Relaxed structures from a DFT study of interstitial Hf near the interface of monoclinic HfO2(001) on amorphous SiO2

They can include metastable forms and reference structures, such as a clean host or a free molecule. Learned potentials proposed many of the starting structures, and made any amorphous part.

A periodic cell (Hf51O178Si39, charge +4), relaxed in r2SCAN:
268
Lattice="11.4649 0 0 0.1224 11.5557 0 0 0 26.6217" pbc="T T T"
O 3.016 8.639 0.022
O 10.332 1.852 0.149
O 0.381 4.153 0.137
O 3.66 11.253 0.133
O 1.27 6.758 0.254
O 0.671 9.329 0.36
O 7.276 0.361 0.53
O 9.451 5.263 0.574
O 5.593 6.808 0.747
O 2.714 2.491 0.766
Hf 3.658 6.789 0.938
Hf 5.577 11.504 1.068
Hf 0.675 2.256 1.235
Hf 7.611 4.551 1.202
Hf 10.242 9.151 1.157
Hf 6.923 8.1 1.34
Hf 8.961 0.833 1.397
Hf 4.45 3.215 1.65
Hf 2.462 10.104 1.555
O 1.214 0.33 1.69
Hf 0.161 5.601 1.678
O 8.195 2.774 1.77
O 3.581 4.987 1.852
O 5.918 9.723 1.887
O 10.717 7.391 1.991
O 5.399 1.461 2.428
O 7.774 6.177 2.405
O 10.105 10.785 2.399
O 3.292 8.349 2.515
O 0.914 3.77 2.604
O 8.596 8.735 2.583
O 10.777 1.757 2.742
O 6.192 4.084 2.72
O 3.945 10.961 2.749
O 1.632 6.282 2.902
O 8.021 0.59 3.239
O 1.202 9.743 3.171
O 10.337 5.163 3.255
O 5.942 7.606 3.295
O 3.554 2.902 3.399
Hf 0.203 0.05 3.667
Hf 7.124 2.39 3.738
Hf 9.45 7.002 3.694
Hf 2.557 4.696 3.847
Hf 4.889 9.281 3.759
Hf 6.301 5.789 4.141
Hf 8.634 10.329 4.124
Hf 3.954 1.008 4.184
Hf 10.861 3.38 4.202
Hf 1.744 7.971 4.152
O 1.937 0.769 4.412
O 8.851 3.057 4.48
O 4.317 5.447 4.478
O 11.2 7.599 4.543
O 6.647 10.026 4.467
O 10.545 10.596 5.01
O 5.876 1.357 5.054
O 8.217 5.972 5.081
O 3.646 8.272 5.132
O 1.31 3.658 5.167
O 11.161 1.499 5.332
O 6.598 3.823 5.339
O 8.932 8.438 5.315
O 4.385 10.743 5.346
O 2.063 6.113 5.449
O 1.354 9.016 5.892
O 8.277 11.333 5.901
O 3.59 2.015 5.974
O 10.489 4.404 5.97
O 5.953 6.694 5.977
Hf 6.283 10.975 6.342
Hf 1.571 1.752 6.356
Hf 8.473 4.086 6.366
Hf 3.941 6.377 6.413
Hf 10.842 8.636 6.351
Hf 9.904 0.441 6.732
Hf 5.336 2.777 6.76
Hf 7.706 7.375 6.804
Hf 3.107 9.666 6.772
Hf 0.766 5.081 6.859
O 2.141 11.453 7.043
O 8.965 2.259 7.115
O 4.39 4.56 7.142
O 6.744 9.157 7.112
O 11.332 6.888 7.237
O 10.886 10.29 7.627
O 6.22 1.056 7.666
O 1.661 3.35 7.75
O 8.58 5.669 7.754
O 4.015 7.971 7.76
O 4.785 10.527 7.934
O 0.1 1.298 7.953
O 7.015 3.642 7.982
O 9.352 8.208 8.01
O 2.458 5.917 8.062
O 8.826 0.092 8.509
O 2.009 9.299 8.505
O 4.309 2.456 8.561
O 11.161 4.723 8.637
O 6.656 7.034 8.648
Hf 7.924 1.889 8.924
Hf 1.1 11.119 8.9
Hf 3.34 4.221 9.022
Hf 5.676 8.819 8.967
Hf 10.237 6.538 9.098
Hf 4.715 0.608 9.314
Hf 0.177 2.904 9.415
Hf 9.394 9.839 9.373
Hf 7.108 5.223 9.463
Hf 2.509 7.559 9.488
O 2.72 0.26 9.671
O 7.41 9.521 9.738
O 9.651 2.453 9.861
O 5.112 4.893 9.883
O 0.547 7.092 9.935
O 11.28 10.132 10.199
O 6.615 0.848 10.258
O 2.051 3.184 10.334
O 8.985 5.388 10.396
O 4.456 7.742 10.392
O 7.347 3.307 10.538
O 5.156 10.243 10.521
O 0.481 1 10.556
O 2.857 5.613 10.673
O 9.709 7.928 10.722
O 4.338 1.626 11.086
O 2.135 8.831 11.123
O 8.999 10.956 11.135
O 11.274 3.877 11.271
O 6.74 6.125 11.517
Hf 2.337 1.205 11.558
Hf 9.236 3.637 11.603
Hf 7.088 10.459 11.616
Hf 4.735 5.91 11.673
Hf 0.142 8.233 11.734
Hf 6.157 2.196 11.812
Hf 10.788 11.525 11.847
Hf 3.889 9.454 11.918
Hf 1.585 4.58 12.073
Hf 8.428 7.035 12.414
O 7.569 8.771 12.398
O 3.066 11.135 12.357
O 5.04 3.849 12.537
O 1.492 6.872 12.621
O 11.053 9.823 12.719
O 9.686 1.656 12.77
O 7.247 0.658 12.88
O 2.57 2.874 12.882
O 4.05 7.674 12.997
O 7.648 3.061 13.053
O 9.365 4.944 13.109
O 5.492 10.482 13.098
O 0.747 0.654 13.158
O 10.498 7.072 13.181
O 3.312 5.361 13.327
O 4.824 1.573 13.616
Si 8.305 1.69 13.628
Si 4.025 3.078 13.583
Si 2.759 6.865 13.624
O 0.487 4.761 13.675
Si 10.611 5.585 13.949
Si 5.083 0.028 14.249
O 1.679 9.826 14.288
O 8.068 6.932 14.393
Si 0.9 11.29 14.479
O 10.851 11.005 15.04
O 3.909 3.4 15.13
O 2.392 7.399 15.109
O 3.992 11.019 15.12
O 8.298 1.639 15.251
O 6.202 0.216 15.394
Si 1.672 8.785 15.547
O 10.457 5.428 15.555
O 9.004 9.091 15.607
O 1.583 0.413 15.747
Si 8.235 7.655 15.805
O 0.115 8.589 15.914
Si 10.424 9.74 15.969
Si 6.995 1.348 16.202
Si 2.955 11.104 16.329
O 6.126 2.713 16.444
Si 4.731 3.553 16.495
O 6.787 7.924 16.467
O 4.845 5.15 16.718
O 2.472 9.593 16.728
O 8.987 6.837 17.025
Si 10.248 5.832 17.094
O 10.391 10.323 17.469
O 3.504 0.288 17.618
O 7.348 0.692 17.654
O 3.774 2.956 17.666
O 0.082 6.603 17.695
O 4.576 7.665 17.704
Si 4.177 6.093 17.86
Si 6.094 8.248 17.862
O 2.588 5.923 17.989
O 6.313 9.837 18.117
O 10.058 4.575 18.167
Si 3.196 1.668 18.392
O 1.633 1.73 18.727
Si 7.237 11.024 18.683
Si 1.224 6.266 18.77
Si 10.238 10.479 19.035
O 4.866 5.527 19.221
O 6.643 7.511 19.228
O 8.644 10.602 19.357
O 10.965 0.209 19.525
Si 10.752 4.244 19.616
O 0.7 5.034 19.687
Si 0.518 1.398 19.845
O 4.012 1.602 19.844
O 1.476 7.525 19.759
O 10.889 9.227 19.837
O 6.192 0.007 19.959
O 11.074 2.702 19.994
Si 6.082 6.215 20.007
O 7.272 5.154 20.246
Si 0.812 8.762 20.504
O 1.955 9.966 20.494
Si 4.969 0.672 20.649
O 9.767 4.671 20.842
O 1.418 0.923 21.191
Si 8.289 4.737 21.418
O 5.412 6.534 21.475
Si 2.204 11.08 21.609
O 4.052 11.256 21.681
O 7.737 3.253 21.99
O 5.662 1.262 22.136
O 5.181 3.871 22.063
O 0.52 8.471 22.082
Si 4.941 5.437 22.547
Si 6.308 2.861 22.591
O 8.215 5.836 22.618
O 3.445 5.532 23.093
O 1.798 10.525 23.074
Si 4.822 0.032 23.154
Si 0.749 9.271 23.455
O 5.803 10.402 23.729
O 5.912 5.618 23.844
Si 7.316 6.433 23.827
O 7.112 8.034 23.751
O 3.817 0.84 24.018
O 10.857 9.839 24.1
O 6.348 2.68 24.198
O 8.29 10.354 24.24
O 10.005 0.745 24.38
O 1.505 4.655 24.46
O 10.724 3.303 24.561
Si 3.065 5.014 24.588
O 1.39 8.289 24.563
Si 6.978 9.453 24.553
Si 9.736 10.767 24.809
O 3.901 3.563 24.904
O 10.688 5.955 25.077
Si 10.846 1.826 25.211
Si 0.087 4.563 25.198
O 7.994 5.974 25.234
Si 5.402 3.114 25.436
O 0.971 1.488 25.521
O 3.506 6.007 25.728
Hf 2.966 1.292 25.781
Si 9.386 6.345 25.981
O 6.653 9.232 26.1
Si 1.528 8.18 26.163
O 4.979 1.822 26.36
O 9.746 10.692 26.435
O 9.171 7.87 26.508
O 6.021 4.046 26.599

A periodic cell (Hf51O178Si39, charge +4), relaxed in r2SCAN:
268
Lattice="11.4649 0 0 0.1224 11.5557 0 0 0 26.6217" pbc="T T T"
O 3.061 8.664 0
O 10.353 1.893 0.143
O 0.537 4.102 0.052
O 1.317 6.795 0.239
O 4.486 11.081 0.295
O 7.378 0.398 0.377
O 2.945 2.41 0.402
O 9.582 5.215 0.485
O 0.746 9.354 0.454
O 5.531 6.667 0.768
Hf 3.596 6.758 0.943
Hf 7.702 4.431 1.11
Hf 10.281 9.043 1.106
Hf 0.786 2.155 1.151
Hf 9.074 0.737 1.338
Hf 6.913 7.837 1.539
Hf 6.077 11.378 1.546
Hf 4.465 3.222 1.634
Hf 0.193 5.537 1.614
Hf 2.624 10.085 1.574
O 1.427 0.318 1.67
O 8.283 2.714 1.786
O 3.564 4.941 1.863
O 10.761 7.316 2.013
O 6 9.501 2.075
O 5.404 1.534 2.435
O 7.831 6.029 2.354
O 10.114 10.716 2.427
O 0.951 3.681 2.512
O 3.352 8.286 2.52
O 8.665 8.593 2.603
O 10.854 1.642 2.668
O 6.228 4.019 2.654
O 1.647 6.226 2.882
O 4.058 10.883 2.861
O 7.753 0.349 2.999
O 10.381 5.064 3.207
O 1.32 9.713 3.16
O 3.454 2.8 3.298
O 5.935 7.434 3.412
Hf 7.123 2.317 3.715
Hf 9.512 6.904 3.702
Hf 0.36 11.514 3.67
Hf 2.545 4.63 3.84
Hf 4.911 9.172 3.867
Hf 8.663 10.205 4.134
Hf 3.942 0.972 4.202
Hf 10.877 3.284 4.156
Hf 6.308 5.636 4.197
Hf 1.755 7.911 4.157
O 1.95 0.675 4.445
O 8.875 2.886 4.46
O 4.319 5.285 4.515
O 6.678 9.9 4.538
O 11.226 7.53 4.557
O 5.876 1.286 5.033
O 10.569 10.514 5.001
O 1.295 3.578 5.125
O 8.235 5.887 5.064
O 3.636 8.171 5.169
O 11.169 1.419 5.308
O 6.627 3.725 5.314
O 8.952 8.374 5.318
O 2.06 6.039 5.44
O 4.413 10.668 5.405
O 8.29 11.347 5.808
O 10.491 4.334 5.916
O 1.362 8.971 5.886
O 3.585 1.997 5.957
O 5.957 6.577 6.018
Hf 1.563 1.69 6.368
Hf 8.495 4.014 6.369
Hf 3.925 6.305 6.444
Hf 10.854 8.584 6.375
Hf 6.3 10.915 6.374
Hf 9.9 0.389 6.741
Hf 5.334 2.72 6.786
Hf 7.701 7.311 6.822
Hf 3.106 9.611 6.812
Hf 0.751 5.02 6.856
O 8.991 2.214 7.137
O 6.762 9.106 7.136
O 2.158 11.41 7.07
O 4.403 4.5 7.171
O 11.334 6.831 7.238
O 10.882 10.243 7.628
O 6.214 1.006 7.669
O 1.649 3.299 7.731
O 8.577 5.606 7.731
O 4.012 7.911 7.78
O 0.092 1.244 7.95
O 7.014 3.58 7.976
O 9.351 8.156 8.012
O 4.792 10.467 7.971
O 2.45 5.86 8.06
O 8.784 0.025 8.475
O 1.987 9.247 8.511
O 4.288 2.397 8.556
O 11.139 4.668 8.615
O 6.67 6.994 8.661
Hf 7.915 1.837 8.945
Hf 1.091 11.076 8.927
Hf 3.334 4.177 9.04
Hf 5.674 8.773 9.008
Hf 10.228 6.494 9.112
Hf 4.694 0.562 9.347
Hf 0.157 2.862 9.427
Hf 9.371 9.787 9.403
Hf 7.093 5.176 9.478
Hf 2.498 7.517 9.523
O 2.703 0.217 9.694
O 7.39 9.496 9.762
O 9.637 2.387 9.879
O 5.095 4.852 9.893
O 0.533 7.044 9.952
O 11.26 10.105 10.211
O 6.592 0.824 10.275
O 2.031 3.158 10.326
O 8.977 5.335 10.366
O 4.449 7.709 10.408
O 7.335 3.269 10.541
O 0.462 0.969 10.561
O 5.143 10.215 10.556
O 2.844 5.591 10.676
O 9.689 7.911 10.706
O 4.314 1.607 11.092
O 2.127 8.814 11.123
O 8.975 10.952 11.131
O 11.255 3.841 11.267
O 6.726 6.092 11.507
Hf 2.307 1.198 11.585
Hf 9.214 3.601 11.62
Hf 4.713 5.892 11.696
Hf 0.112 8.23 11.746
Hf 7.063 10.465 11.654
Hf 6.127 2.185 11.84
Hf 10.756 11.527 11.874
Hf 3.871 9.455 11.958
Hf 1.557 4.579 12.089
O 7.525 8.764 12.4
O 3.035 11.128 12.37
O 5.009 3.854 12.533
Hf 8.378 7.022 12.451
O 1.462 6.876 12.63
O 11.011 9.816 12.722
O 9.649 1.657 12.806
O 7.23 0.665 12.905
O 2.548 2.882 12.88
O 4.031 7.666 13.01
O 7.617 3.067 13.059
O 9.333 4.949 13.079
O 5.466 10.515 13.133
O 0.723 0.666 13.155
O 10.454 7.075 13.175
O 3.273 5.373 13.325
O 4.794 1.599 13.631
Si 3.997 3.099 13.605
Si 2.726 6.88 13.645
Si 8.267 1.708 13.682
O 0.443 4.763 13.666
Si 10.567 5.588 13.944
Si 5.061 0.059 14.303
O 1.646 9.866 14.293
O 7.977 6.914 14.388
Si 0.88 11.332 14.507
O 3.863 3.494 15.121
O 2.353 7.45 15.11
O 10.825 11.056 15.054
O 3.958 11.06 15.152
O 8.24 1.705 15.299
O 6.178 0.291 15.43
O 9.019 9.085 15.416
O 10.375 5.434 15.53
Si 1.649 8.846 15.574
O 1.562 0.476 15.745
Si 8.193 7.717 15.766
O 0.095 8.665 15.949
Si 10.363 9.775 15.958
Si 6.92 1.451 16.268
O 6.044 2.821 16.415
O 6.779 8.099 16.421
Si 2.929 11.184 16.378
Si 4.644 3.647 16.521
O 2.442 9.664 16.743
O 4.796 5.24 16.751
O 8.948 6.91 16.981
Si 10.193 5.884 17.067
O 10.132 10.289 17.455
O 3.451 0.397 17.639
O 3.642 3.053 17.633
O 11.525 6.63 17.604
O 4.552 7.816 17.584
O 7.208 0.886 17.754
Si 6.028 8.485 17.778
Si 4.171 6.258 17.856
O 2.585 6.1 17.992
O 6.186 10.076 17.968
O 9.993 4.649 18.139
Si 3.131 1.772 18.45
O 1.544 1.797 18.725
Si 1.18 6.359 18.724
Si 7.025 11.201 18.777
Si 10.041 10.574 19.023
O 4.884 5.809 19.247
O 6.58 7.852 19.186
O 10.803 0.327 19.355
O 8.462 10.739 19.385
Si 10.733 4.343 19.573
O 0.719 5.062 19.583
O 1.284 7.623 19.716
Si 0.377 1.468 19.798
O 3.979 1.798 19.828
O 10.699 9.351 19.873
O 5.935 0.033 20.027
O 10.951 2.797 19.967
Si 6.092 6.556 19.998
O 7.36 5.588 20.183
O 1.766 10.065 20.435
Si 0.65 8.87 20.484
Si 4.784 0.821 20.817
O 9.833 4.945 20.793
O 1.157 0.993 21.18
Si 8.327 4.976 21.304
O 5.456 6.877 21.493
Si 2.132 11.197 21.529
O 7.785 3.458 21.642
O 3.743 11.499 21.581
O 5.298 4.243 21.944
O 5.605 1.686 21.953
O 0.416 8.483 22.066
Si 6.361 3.066 22.279
Si 5.005 5.726 22.509
O 8.217 5.933 22.638
O 1.607 10.614 22.975
O 3.466 5.718 23.05
Si 0.695 9.336 23.398
O 6.669 3.06 23.921
O 5.878 5.861 23.891
Si 7.362 6.506 23.873
O 7.19 8.103 23.938
O 10.796 9.826 24.118
O 9.934 0.748 24.387
O 1.748 4.215 24.427
O 8.24 10.402 24.435
O 10.741 3.272 24.475
Si 3.202 5.035 24.472
O 4.136 3.593 24.63
O 1.373 8.386 24.558
O 3.184 0.136 24.686
O 5.704 10.273 24.685
Si 9.733 10.765 24.845
O 10.892 5.811 24.91
Si 7.085 9.388 24.919
Hf 2.787 1.996 25.108
Si 5.647 2.973 25.119
Si 0.234 4.426 25.1
Si 10.774 1.827 25.178
O 8.11 5.959 25.243
Si 4.743 11.361 25.332
O 5.106 1.447 25.369
O 0.904 1.547 25.485
O 3.465 5.885 25.749
Si 9.606 6.26 25.828
Si 1.538 8.244 26.142
O 9.747 7.805 26.228
O 7.213 8.917 26.459
O 9.854 10.736 26.49
O 6.044 3.606 26.568

A periodic cell (Hf51O178Si39, charge +4), relaxed in r2SCAN:
268
Lattice="11.4649 0 0 0.1224 11.5557 0 0 0 26.6217" pbc="T T T"
O 0.556 4.143 0.015
O 7.834 8.835 0.038
O 10.59 1.776 0.066
O 1.441 6.848 0.165
O 4.104 10.778 0.278
O 0.827 9.335 0.424
O 7.518 0.332 0.485
O 2.916 2.595 0.602
O 9.729 5.265 0.579
O 5.459 7.046 0.588
O 1.728 0.421 0.933
Hf 3.558 6.674 0.865
Hf 7.766 4.488 1.046
Hf 10.048 9.042 0.989
Hf 5.751 0.012 1.131
Hf 0.883 2.365 1.092
Hf 9.218 0.801 1.344
Hf 4.543 3.271 1.593
Hf 0.2 5.632 1.599
Hf 6.847 7.922 1.62
Hf 2.46 10.121 1.624
O 8.42 2.778 1.683
O 6.032 9.748 1.942
O 3.788 5.052 1.981
O 10.775 7.425 1.995
O 7.803 6.138 2.288
O 3.31 8.386 2.315
O 5.512 1.541 2.381
O 10.225 10.738 2.384
O 0.991 3.825 2.519
O 11.049 1.673 2.642
O 8.663 8.681 2.646
O 6.359 4.062 2.655
O 1.733 6.314 2.817
O 3.953 11.01 2.821
O 8.107 0.572 3.17
O 10.436 5.177 3.224
O 1.311 9.892 3.234
O 3.579 2.897 3.339
O 5.871 7.542 3.399
Hf 7.199 2.371 3.699
Hf 9.537 7.005 3.701
Hf 0.14 0.041 3.813
Hf 2.607 4.707 3.828
Hf 4.899 9.349 3.763
Hf 1.758 7.971 4.144
Hf 8.643 10.319 4.116
Hf 3.96 1.056 4.185
Hf 10.921 3.392 4.154
Hf 6.332 5.696 4.173
O 1.927 0.811 4.364
O 8.927 3.036 4.436
O 6.668 10.005 4.48
O 4.361 5.349 4.553
O 11.247 7.608 4.554
O 5.903 1.376 5.013
O 8.247 5.963 5.022
O 1.34 3.656 5.124
O 3.642 8.288 5.06
O 10.529 10.584 5.067
O 11.148 1.5 5.337
O 6.658 3.81 5.318
O 8.973 8.428 5.333
O 2.081 6.136 5.404
O 4.413 10.751 5.362
O 10.528 4.407 5.915
O 1.365 9.018 5.884
O 8.278 11.357 5.873
O 3.6 2.024 5.976
O 5.982 6.646 5.997
Hf 1.579 1.766 6.366
Hf 8.517 4.089 6.357
Hf 3.96 6.369 6.422
Hf 10.851 8.641 6.394
Hf 6.292 10.985 6.362
Hf 9.878 0.45 6.788
Hf 5.354 2.792 6.772
Hf 7.712 7.385 6.806
Hf 3.111 9.68 6.774
Hf 0.781 5.092 6.86
O 2.132 11.462 7.023
O 8.975 2.277 7.125
O 6.749 9.167 7.111
O 4.41 4.569 7.165
O 11.343 6.888 7.234
O 10.883 10.295 7.649
O 6.22 1.07 7.658
O 1.665 3.356 7.73
O 8.591 5.678 7.707
O 4.024 7.986 7.727
O 4.785 10.54 7.942
O 0.099 1.304 7.955
O 7.019 3.652 7.976
O 2.462 5.924 8.043
O 9.357 8.213 8.018
O 8.798 0.097 8.514
O 2.01 9.314 8.497
O 4.315 2.471 8.558
O 11.156 4.722 8.605
O 6.671 7.053 8.649
Hf 7.9 1.908 8.949
Hf 1.09 11.129 8.922
Hf 3.339 4.234 9.038
Hf 5.669 8.834 8.984
Hf 10.222 6.538 9.108
Hf 4.691 0.624 9.336
Hf 0.159 2.914 9.43
Hf 9.377 9.835 9.418
Hf 7.089 5.239 9.475
Hf 2.487 7.576 9.509
O 2.697 0.3 9.662
O 7.387 9.552 9.744
O 9.634 2.45 9.862
O 5.095 4.908 9.891
O 0.529 7.094 9.936
O 11.269 10.158 10.215
O 6.591 0.878 10.269
O 2.035 3.209 10.328
O 8.976 5.369 10.34
O 4.441 7.764 10.384
O 7.326 3.319 10.547
O 5.133 10.266 10.528
O 0.457 1.02 10.569
O 2.842 5.64 10.668
O 9.688 7.951 10.708
O 4.311 1.643 11.095
O 2.115 8.841 11.116
O 8.976 10.979 11.148
O 11.25 3.884 11.264
O 6.721 6.138 11.503
Hf 2.303 1.247 11.586
Hf 9.206 3.63 11.617
Hf 7.053 10.505 11.642
Hf 4.705 5.934 11.695
Hf 0.103 8.256 11.748
Hf 6.122 2.225 11.847
Hf 10.64 0.004 11.886
Hf 3.869 9.487 11.936
Hf 1.554 4.62 12.09
O 3.001 11.149 12.326
O 7.497 8.801 12.392
O 5.006 3.898 12.528
Hf 8.361 7.064 12.471
O 1.449 6.892 12.611
O 11.005 9.839 12.718
O 9.641 1.689 12.798
O 7.219 0.693 12.895
O 2.55 2.923 12.892
O 9.314 4.996 13.047
O 4.007 7.704 13.002
O 7.616 3.09 13.074
O 5.436 10.555 13.105
O 0.722 0.699 13.173
O 10.442 7.11 13.199
O 3.265 5.41 13.322
O 4.796 1.641 13.635
Si 4.002 3.147 13.615
Si 2.704 6.913 13.64
Si 8.262 1.722 13.685
O 0.428 4.794 13.662
Si 10.544 5.606 13.94
Si 5.039 0.086 14.289
O 1.609 9.884 14.3
O 7.939 6.922 14.393
Si 0.855 11.354 14.522
O 10.782 11.089 15.021
O 3.906 3.562 15.128
O 2.296 7.466 15.099
O 3.909 11.12 15.111
O 8.235 1.666 15.299
O 8.981 9.095 15.344
O 6.168 0.252 15.413
O 10.297 5.38 15.509
Si 1.611 8.866 15.583
O 1.52 0.463 15.789
Si 8.188 7.727 15.771
Si 10.297 9.814 15.926
O 11.525 8.735 16
Si 6.917 1.393 16.272
O 6.059 2.771 16.41
Si 2.919 11.183 16.379
Si 4.681 3.622 16.544
O 6.788 8.03 16.492
O 2.465 9.65 16.728
O 4.886 5.191 16.854
Si 10.206 5.878 17.042
O 9.03 6.98 16.962
O 9.946 10.352 17.387
O 0.154 6.527 17.485
O 3.471 0.367 17.637
O 3.659 3.008 17.62
O 4.58 7.728 17.712
O 7.172 0.809 17.753
Si 6.068 8.371 17.885
O 2.627 5.968 18.047
Si 4.212 6.166 17.97
O 6.215 9.96 18.065
O 9.936 4.705 18.161
Si 3.135 1.741 18.45
O 1.54 1.773 18.66
Si 1.196 6.298 18.691
Si 6.997 11.156 18.822
Si 9.987 10.576 18.969
O 10.8 0.293 19.27
O 6.638 7.69 19.271
O 4.886 5.712 19.378
O 8.443 10.752 19.451
Si 10.684 4.326 19.573
O 0.653 5.077 19.605
O 1.292 7.623 19.6
Si 0.356 1.448 19.716
O 10.674 9.303 19.71
O 3.945 1.771 19.846
O 10.912 2.761 19.838
O 5.993 11.549 20.032
Si 6.117 6.426 20.129
O 7.34 5.408 20.358
Si 0.615 8.849 20.361
O 1.707 10.057 20.375
Si 4.72 0.77 20.842
O 9.804 4.791 20.858
O 1.103 0.991 21.107
Si 8.329 4.773 21.452
Si 2.041 11.191 21.485
O 5.509 6.771 21.631
O 3.656 11.441 21.559
O 7.793 3.274 21.868
O 0.312 8.44 21.924
O 5.557 1.572 21.994
O 5.376 4.143 22.138
Si 6.338 2.885 22.467
Si 5.077 5.628 22.677
O 8.307 5.718 22.805
O 1.409 10.612 22.896
O 3.573 5.617 23.241
Si 0.492 9.318 23.249
O 10.543 9.753 23.907
Si 7.476 6.325 24.024
O 6.543 2.722 24.116
O 5.963 5.812 24.051
O 7.538 7.932 24.128
O 9.992 0.707 24.32
O 1.666 4.357 24.288
O 1.159 8.393 24.437
O 10.771 3.177 24.46
Si 3.204 4.738 24.547
O 8.09 10.44 24.557
O 3.422 10.942 24.602
O 4.033 3.286 24.725
O 10.846 5.696 24.811
Si 9.665 10.77 24.771
Si 0.255 4.363 25.009
Si 10.977 1.712 25.069
Si 7.296 9.159 25.136
O 1.132 1.502 25.21
O 5.676 9.467 25.241
Si 5.504 2.823 25.318
O 8.156 5.8 25.457
Si 4.144 9.847 25.504
Si 9.716 6.195 25.839
Hf 2.928 0.954 25.854
O 3.52 5.522 25.897
Si 1.455 8.258 25.985
O 5.048 1.431 26.11
O 10.067 7.726 26.087
O 3.152 8.617 26.073
O 9.949 10.726 26.395
O 6.058 3.725 26.606
